Relaxed structures from a DFT study of gaseous NbOBr2; name: dibromooxoniobium

They can include metastable forms and fragments. An ion may have rearranged or come apart. Learned potentials proposed many of the starting structures.

The neutral form of NbOBr2 (2 Br, 1 Nb and 1 O atoms, doublet), relaxed in ωB97X-D3(BJ):
4
pbc="F F F"
Nb -0.073 -0.049 -0.066
O -1.174 -0.768 -1.099
Br 2.244 -0.769 -0.326
Br -0.996 1.586 1.491

The cation of NbOBr2 (2 Br, 1 Nb and 1 O atoms, charge +1, singlet), relaxed in ωB97X-D3(BJ):
4
pbc="F F F"
Nb -0.292 -0.501 0.118
O -0.942 -0.227 -1.369
Br 2.032 -0.652 -0.179
Br -0.799 1.38 1.43

The anion of NbOBr2 (2 Br, 1 Nb and 1 O atoms, charge -1, triplet), relaxed in ωB97X-D3(BJ):
4
pbc="F F F"
Nb -0.128 -0.073 -0.13
O -1.237 -0.716 -1.258
Br 2.331 -0.815 -0.24
Br -0.967 1.605 1.628
